Relaxed structures from a DFT study of a vacancy of Li at the 180° domain wall on (11-20) in R3c LiNbO3

They can include metastable forms and reference structures, such as a clean host or a free molecule. Learned potentials proposed many of the starting structures, and made any amorphous part.

The defect with the wall at one place (Li43Nb44O132, charge -1), relaxed in r2SCAN+rVV10:
219
Lattice="9.2254 2.9541 0 -9.2254 5.9081 0 4.6119 1.4767 28.1051" pbc="T T T"
O -1.572 2.261 0.29
O 3.052 4.896 0.334
O -6.184 5.215 0.29
O -1.561 7.85 0.334
O 3.155 2.048 0.62
O -1.458 5.002 0.62
Nb 4.098 3.546 1.241
Nb -0.515 6.5 1.24
Nb -2.802 3.516 1.305
Li 0.195 3.575 1.331
Li 7.055 3.576 1.293
Nb -7.414 6.47 1.305
Li -4.417 6.529 1.331
Li 2.442 6.53 1.292
O 5.474 4.988 1.959
O 0.861 7.942 1.959
O 5.462 2.274 2.209
O 0.849 5.228 2.208
O 0.89 1.936 2.258
O -3.722 4.89 2.259
O -1.411 3.391 2.819
O -6.024 6.345 2.819
O 3.195 3.75 2.925
O -1.418 6.704 2.925
O 7.798 3.502 3.157
O 3.185 6.456 3.155
Nb -0.512 2.031 3.829
Li 2.506 2.072 3.821
Nb -5.125 4.985 3.83
Li -2.107 5.027 3.821
Nb 1.784 4.994 3.834
Li 4.775 4.977 3.846
Nb -2.828 7.947 3.835
Li 0.161 7.932 3.846
O 0.893 3.486 4.499
O -3.72 6.439 4.5
O 0.893 0.766 4.728
O -3.72 3.72 4.729
O 5.533 3.389 4.832
O 0.916 6.344 4.829
O 3.219 4.869 5.394
O -1.393 7.82 5.395
O -1.409 2.246 5.467
O -6.021 5.198 5.466
O 3.209 2.003 5.712
O -1.406 4.96 5.714
Nb 1.784 0.575 6.393
Nb -2.828 3.528 6.393
Li 0.182 3.533 6.396
Nb 4.09 3.522 6.39
Li 7.094 3.52 6.382
Li -4.436 6.488 6.395
Nb -0.518 6.473 6.391
Li 2.479 6.472 6.384
O 5.514 4.967 7.052
O 0.902 7.92 7.052
O 5.519 2.244 7.291
O 0.909 5.197 7.281
O 0.904 1.914 7.364
O -3.708 4.87 7.367
O -1.401 3.384 7.942
O -6.012 6.333 7.942
O 3.205 3.703 8.025
O -1.408 6.666 8.031
O 7.827 3.481 8.272
O 3.216 6.435 8.272
Li 2.48 2.042 8.944
Nb -5.127 4.992 8.947
Nb -0.525 2.045 8.954
Nb 6.399 2.051 8.952
Li -2.111 4.999 8.966
Nb 1.776 5.008 8.957
Li 4.789 5.015 8.967
Li 0.17 7.961 8.964
O 0.886 3.484 9.604
O -3.719 6.444 9.606
O 10.129 3.741 9.84
O 5.519 3.395 9.925
O 0.882 6.335 9.901
O 5.527 6.699 9.853
O 3.211 4.86 10.482
O -1.408 7.812 10.503
O 7.796 5.185 10.587
O 3.203 8.151 10.59
O 3.198 2.005 10.816
O -1.398 4.963 10.84
Nb 4.084 3.504 11.502
Li 7.042 3.507 11.482
Li 0.175 3.569 11.52
Li -4.421 6.513 11.511
Li 2.459 6.455 11.492
Nb 6.415 6.483 11.527
Nb 1.787 9.405 11.503
Nb -0.531 6.488 11.552
O 5.475 4.989 12.147
O 0.892 7.901 12.065
O 5.476 2.279 12.41
O 0.887 5.233 12.39
O 0.872 1.905 12.5
O -3.742 4.871 12.506
O -1.431 3.391 13.066
O 3.147 3.741 13.116
O -6.054 6.364 13.064
O -1.533 6.647 13.125
O 7.711 3.518 13.351
O 3.178 6.457 13.366
Li 2.495 2.099 14.013
Nb 8.738 4.916 14.007
Li -2.138 4.995 14.021
Li 4.762 5.059 14.023
Nb 4.095 7.951 14.033
Nb 1.786 5.014 14.08
Nb -2.782 7.945 14.082
O 0.841 3.533 14.686
O -3.796 6.481 14.7
O 5.358 3.412 14.988
O 0.752 6.338 15.011
O 5.353 6.703 15.036
O 9.957 3.823 15.091
O 3.08 4.856 15.62
O 7.674 5.175 15.661
O -1.625 7.801 15.699
O 3.06 8.123 15.677
O 2.985 2.113 15.962
O -1.643 5.071 15.964
Li 8.287 3.538 16.626
Li 1.308 3.566 16.647
Nb 4.33 3.597 16.601
Li -3.265 6.516 16.643
Li 3.686 6.482 16.631
Nb 6.647 6.511 16.566
Nb -0.288 6.582 16.564
Nb 2.02 9.48 16.572
O 5.258 5.096 17.283
O 0.637 8.064 17.28
O 5.282 7.811 17.545
O 5.236 2.244 17.608
O 9.909 4.867 17.568
O 0.61 5.217 17.613
O 2.922 3.735 18.146
O -1.683 6.678 18.175
O 7.543 6.317 18.265
O 2.928 9.277 18.273
O 7.565 3.62 18.503
O 2.948 6.578 18.498
Li 3.632 2.102 19.137
Li -0.975 5.055 19.119
Nb 2.022 5.082 19.132
Nb -2.57 8.022 19.145
Li 5.955 5.092 19.161
Nb 8.956 5.089 19.166
Nb 4.346 8.047 19.151
Li 1.343 8.051 19.161
O 0.615 3.642 19.843
O -3.993 6.594 19.841
O 5.237 3.411 20.066
O 0.632 6.372 20.074
O 9.828 3.735 20.186
O 5.217 6.694 20.178
O 7.526 5.2 20.749
O 2.917 8.154 20.747
O 2.916 4.864 20.795
O -1.694 7.824 20.813
O -1.685 5.105 21.049
O 2.925 2.149 21.05
Li 1.351 3.605 21.719
Nb 4.342 3.603 21.703
Li 8.259 3.584 21.706
Li 3.644 6.534 21.696
Li -3.268 6.56 21.723
Nb -0.269 6.556 21.712
Nb 6.645 6.55 21.705
Nb 2.036 9.498 21.706
O 5.22 5.115 22.391
O 0.612 8.066 22.398
O 9.847 4.881 22.644
O 5.235 7.837 22.643
O 5.214 2.257 22.706
O 0.602 5.208 22.708
O 2.902 3.736 23.267
O -1.71 6.688 23.271
O 7.534 6.354 23.379
O 2.923 9.309 23.381
O 7.541 3.637 23.604
O 2.929 6.59 23.603
Li 3.655 2.147 24.254
Nb 6.646 2.13 24.265
Li -0.959 5.099 24.257
Nb 2.036 5.083 24.265
Li 5.923 5.055 24.279
Nb 8.941 5.099 24.269
Li 1.312 8.009 24.284
Nb 4.328 8.051 24.27
O 0.632 3.625 24.948
O -3.98 6.579 24.948
O 5.237 3.376 25.179
O 0.624 6.33 25.179
O 9.839 3.736 25.289
O 5.226 6.689 25.288
O 7.539 5.189 25.848
O 2.926 8.143 25.848
O 2.968 4.85 25.895
O -1.646 7.804 25.894
O 12.181 5.093 26.144
O 7.568 8.047 26.145
Li 1.372 3.55 26.809
Li 8.233 3.551 26.769
Nb 11.229 3.61 26.793
Li -3.24 6.504 26.809
Li 3.621 6.505 26.77
Nb 6.616 6.562 26.794
Nb 4.331 3.582 26.859
Nb -0.282 6.537 26.858
O 5.273 5.077 27.484
O 0.66 8.031 27.484
O 5.375 2.229 27.77
O 10.002 4.866 27.816
O 0.762 5.184 27.77
O 5.388 7.82 27.816

The defect with the wall at one place (Li43Nb44O132, charge -1), relaxed in r2SCAN+rVV10:
219
Lattice="9.2254 2.9541 0 -9.2254 5.9081 0 4.6119 1.4767 28.1051" pbc="T T T"
O -1.578 2.27 0.296
O 3.047 4.902 0.335
O -6.191 5.224 0.297
O -1.567 7.856 0.334
O 3.145 2.055 0.62
O -1.468 5.009 0.621
Nb 4.094 3.549 1.239
Nb -0.522 6.506 1.239
Nb -2.82 3.521 1.288
Li 0.178 3.575 1.328
Li 7.052 3.586 1.29
Nb -7.426 6.473 1.295
Li -4.431 6.528 1.327
Li 2.44 6.539 1.29
O 5.466 4.992 1.96
O 0.853 7.945 1.96
O 5.451 2.276 2.209
O 0.839 5.231 2.208
O 0.882 1.94 2.263
O -3.73 4.895 2.264
O -1.422 3.399 2.82
O -6.033 6.354 2.821
O 3.187 3.759 2.925
O -1.426 6.713 2.925
O 7.786 3.509 3.158
O 3.173 6.463 3.158
Nb -0.524 2.044 3.819
Nb 6.387 2.045 3.832
Li 2.493 2.08 3.814
Nb -5.135 4.996 3.822
Li -2.121 5.033 3.812
Nb 1.774 4.999 3.83
Li 4.767 4.984 3.841
Li 0.153 7.939 3.84
O 0.886 3.491 4.499
O -3.727 6.446 4.502
O 0.882 0.768 4.728
O -3.73 3.724 4.73
O 5.52 3.393 4.835
O 0.904 6.349 4.832
O 3.207 4.879 5.399
O -1.405 7.832 5.399
O -1.412 2.256 5.467
O -6.025 5.208 5.467
O 3.198 2.014 5.713
O -1.418 4.972 5.713
Nb 1.774 0.579 6.384
Nb -2.836 3.534 6.386
Li 0.167 3.532 6.389
Nb 4.079 3.532 6.387
Li 7.087 3.536 6.38
Li -4.449 6.489 6.391
Nb -0.529 6.485 6.384
Li 2.473 6.487 6.38
O 5.51 4.969 7.051
O 0.898 7.922 7.051
O 5.505 2.247 7.297
O 0.892 5.198 7.283
O 0.898 1.919 7.361
O -3.713 4.874 7.366
O -1.404 3.391 7.94
O -6.017 6.342 7.941
O 3.206 3.716 8.035
O -1.41 6.679 8.037
O 7.814 3.484 8.278
O 3.204 6.436 8.277
Nb -0.529 2.052 8.947
Li 2.477 2.051 8.943
Nb 6.389 2.055 8.947
Nb -5.138 5.003 8.941
Nb 1.761 5.015 8.947
Li -2.11 5.009 8.963
Li 4.787 5.016 8.95
Li 0.172 7.962 8.957
O 0.888 3.485 9.604
O -3.718 6.444 9.604
O 10.127 3.738 9.831
O 5.521 6.69 9.845
O 5.505 3.393 9.939
O 0.871 6.33 9.912
O 3.193 4.875 10.51
O -1.424 7.823 10.526
O 7.8 5.195 10.579
O 3.208 8.161 10.583
O 3.198 2.019 10.829
O -1.398 4.971 10.852
Nb 4.07 3.536 11.5
Li 7.051 3.542 11.481
Nb 10.991 3.524 11.504
Li 0.151 3.556 11.516
Li -4.455 6.496 11.499
Li 2.457 6.497 11.497
Nb 6.399 6.502 11.514
Nb -0.544 6.513 11.561
O 0.904 7.896 12.063
O 5.491 4.979 12.152
O 5.477 2.255 12.42
O 0.887 5.224 12.418
O 0.875 1.914 12.482
O -3.733 4.877 12.488
O -1.408 3.375 13.052
O -6.035 6.349 13.05
O 3.182 3.723 13.158
O -1.5 6.63 13.162
O 7.728 3.505 13.359
O 3.199 6.444 13.387
Nb 8.687 4.934 14.037
Nb -2.822 7.94 14.05
Nb 4.069 7.959 14.049
Li 2.451 2.041 14.061
Li -2.159 4.952 14.063
Nb 1.782 4.989 14.06
Li 4.808 5.036 14.065
O 0.859 3.52 14.706
O -3.771 6.466 14.723
O 10.125 3.844 14.997
O 5.497 6.718 14.967
O 5.488 3.394 15.063
O 0.924 6.297 15.144
O 3.202 4.882 15.629
O 7.765 5.225 15.675
O -1.507 7.853 15.684
O 3.147 8.175 15.692
O 3.186 2.021 15.947
O -1.438 4.992 15.943
Nb -0.484 6.525 16.503
Nb 4.128 3.518 16.576
Li 0.152 3.581 16.577
Li 7.08 3.593 16.58
Li -4.457 6.535 16.593
Li 2.51 6.512 16.561
Nb 6.424 6.495 16.633
Nb 1.795 9.436 16.615
O 5.479 4.996 17.263
O 0.84 7.957 17.277
O 5.369 2.258 17.607
O 10 4.896 17.571
O 0.738 5.197 17.639
O 5.376 7.844 17.557
O 3.092 3.693 18.231
O 7.704 6.324 18.19
O -1.505 6.652 18.227
O 3.092 9.279 18.201
O 7.6 3.591 18.525
O 2.988 6.541 18.519
Li -0.909 5.019 19.149
Nb 2.016 5.04 19.099
Nb -2.552 7.971 19.108
Li 3.71 2.062 19.178
Li 5.952 5.012 19.21
Nb 8.948 5.078 19.18
Li 1.327 7.975 19.212
Nb 4.319 8.04 19.179
O -3.941 6.558 19.848
O 0.662 3.599 19.868
O 5.298 3.364 20.106
O 0.694 6.327 20.118
O 9.862 3.7 20.169
O 5.253 6.661 20.164
O 7.554 5.196 20.723
O 2.944 8.147 20.726
O 2.945 4.821 20.823
O -1.664 7.789 20.822
O -1.65 5.082 21.047
O 2.964 2.118 21.053
Li 1.373 3.624 21.728
Nb 4.347 3.623 21.695
Li 8.248 3.559 21.695
Li 3.632 6.505 21.691
Li -3.252 6.581 21.726
Nb -0.262 6.562 21.717
Nb 6.649 6.554 21.694
Nb 2.036 9.506 21.706
O 5.247 5.109 22.401
O 0.633 8.058 22.407
O 9.867 4.871 22.636
O 5.255 7.83 22.635
O 5.215 2.252 22.733
O 0.604 5.199 22.733
O 2.911 3.719 23.288
O -1.702 6.673 23.282
O 7.547 6.339 23.367
O 2.933 9.292 23.373
O 7.555 3.626 23.599
O 2.942 6.579 23.6
Li 3.667 2.134 24.248
Nb 6.638 2.126 24.244
Li -0.949 5.086 24.254
Nb 2.038 5.074 24.255
Li 5.938 5.056 24.283
Nb 8.944 5.095 24.264
Li 1.328 8.008 24.288
Nb 4.336 8.044 24.264
O 0.632 3.617 24.951
O -3.982 6.57 24.951
O 5.247 3.381 25.191
O 0.633 6.332 25.188
O 9.84 3.734 25.285
O 5.228 6.684 25.285
O 7.541 5.193 25.841
O 2.928 8.146 25.843
O 2.961 4.851 25.904
O -1.656 7.801 25.897
O 12.181 5.093 26.144
O 7.567 8.045 26.144
Li 1.362 3.557 26.808
Nb 4.322 3.594 26.85
Li 8.22 3.554 26.765
Nb 11.227 3.611 26.791
Li -3.25 6.511 26.805
Li 3.613 6.51 26.77
Nb -0.297 6.556 26.841
Nb 6.616 6.564 26.796
O 5.271 5.082 27.487
O 0.655 8.038 27.484
O 5.361 2.233 27.773
O 9.996 4.87 27.815
O 0.745 5.191 27.771
O 5.382 7.823 27.814
